Relaxed structures: In0.875Ga0.125As/AlAs0.6875Sb0.3125 on In0.375Al0.625As(110)

Each layer is strained to the substrate's lattice, and an alloy is one quasirandom cell.

A superlattice of the two layers (Al32As54Ga4In28Sb10), relaxed in r2SCAN:
128
Lattice="8.235 0 0 0 11.646 0 0 0 34.0114" pbc="T T T"
In 4.121 0.026 1.025
As 2.062 10.081 1.038
As 2.071 4.208 1.086
As 6.169 4.222 1.052
In 0.006 5.792 1.078
As 6.175 10.074 1.102
In 8.233 11.632 1.135
In 4.117 5.773 1.206
In 2.09 2.824 3.331
In 6.153 2.83 3.281
As 0.001 7.222 3.284
In 2.078 8.763 3.297
As 4.13 1.21 3.408
As 8.233 1.316 3.367
As 4.119 7.198 3.364
In 6.16 8.762 3.371
As 2.056 4.305 5.498
As 6.179 4.264 5.468
In 8.216 5.842 5.502
As 2.149 10.168 5.505
Ga 4.136 11.56 5.538
In 4.136 5.827 5.563
As 6.086 10.089 5.647
In 8.214 11.586 5.576
As 4.113 1.274 7.6
As 0.005 1.371 7.737
In 2.086 2.878 7.674
In 6.151 2.865 7.667
As 4.211 7.26 7.739
As 8.141 7.282 7.694
In 2.073 8.728 7.688
Ga 6.16 8.705 7.701
As 6.172 10.014 9.782
As 6.164 4.226 9.904
As 2.069 4.259 9.894
In 4.133 5.811 9.912
In 8.216 5.811 9.893
As 2.06 10.09 9.908
In 4.139 11.606 9.893
In 8.21 11.594 9.908
As 8.221 1.319 12.127
In 2.088 2.829 12.105
In 6.152 2.854 12.133
As 4.126 7.177 12.122
As 8.227 7.204 12.121
In 2.075 8.729 12.125
In 6.16 8.751 12.08
As 4.138 1.227 12.229
As 2.056 4.29 14.273
As 6.179 4.254 14.33
In 4.13 5.819 14.339
In 8.223 5.83 14.342
As 6.085 10.088 14.348
As 2.145 10.173 14.307
Ga 4.132 11.57 14.355
In 8.212 11.601 14.355
Ga 6.157 8.684 16.376
As 4.092 1.268 16.454
In 2.084 2.921 16.477
In 6.152 2.863 16.539
As 4.19 7.24 16.534
As 8.157 7.268 16.54
In 2.072 8.776 16.51
As 0.026 1.36 16.553
Al 4.133 5.842 18.547
Sb 6.178 10.193 18.515
Al 0.085 0.071 18.604
Al 4.035 0.072 18.606
As 2.063 4.499 18.593
As 6.169 4.465 18.635
Al 8.216 5.85 18.57
As 2.059 10.272 18.678
As 0.01 1.641 20.503
As 4.093 7.25 20.544
Al 2.062 8.672 20.545
As 4.105 1.621 20.57
Al 2.057 3.032 20.586
Al 6.176 3.008 20.611
As 0.02 7.243 20.615
Al 6.169 8.573 20.571
Al 0.004 0.198 22.472
Al 4.101 5.793 22.521
Al 4.108 0.257 22.646
As 2.058 4.422 22.631
As 6.176 4.433 22.648
Sb 2.061 10.261 22.64
Sb 6.168 10.265 22.585
Al 0.019 5.843 22.664
Sb 0.006 1.585 24.703
As 4.099 1.607 24.733
Al 2.145 3.099 24.719
Al 6.079 3.082 24.736
As 0.03 7.251 24.731
Sb 4.102 7.279 24.698
Al 6.296 8.718 24.707
Al 1.955 8.805 24.826
Al 4.023 0.149 26.767
As 2.056 4.435 26.801
As 6.178 4.437 26.798
Al 0 5.836 26.773
Sb 6.171 10.248 26.83
As 2.066 10.253 26.822
Al 0.099 0.081 26.869
Al 4.117 5.783 26.854
Al 2.07 8.688 28.746
As 0.017 1.626 28.771
As 4.1 1.609 28.787
Al 2.054 3.016 28.828
Al 6.181 2.987 28.795
As 0.022 7.255 28.8
As 4.092 7.253 28.798
Al 6.162 8.588 28.865
Al 8.234 0.166 30.716
Al 4.116 0.232 30.846
As 6.179 4.436 30.824
Al 4.108 5.789 30.76
As 2.055 4.433 30.866
Al 0.008 5.852 30.851
Sb 2.065 10.248 30.864
Sb 6.169 10.243 30.917
As 4.121 1.615 32.888
Sb 8.232 1.603 32.898
Al 2.157 3.062 32.936
Al 6.079 3.073 32.905
As 0 7.274 32.895
Sb 4.123 7.292 32.917
Al 1.951 8.74 33.026
Al 6.289 8.745 33.082
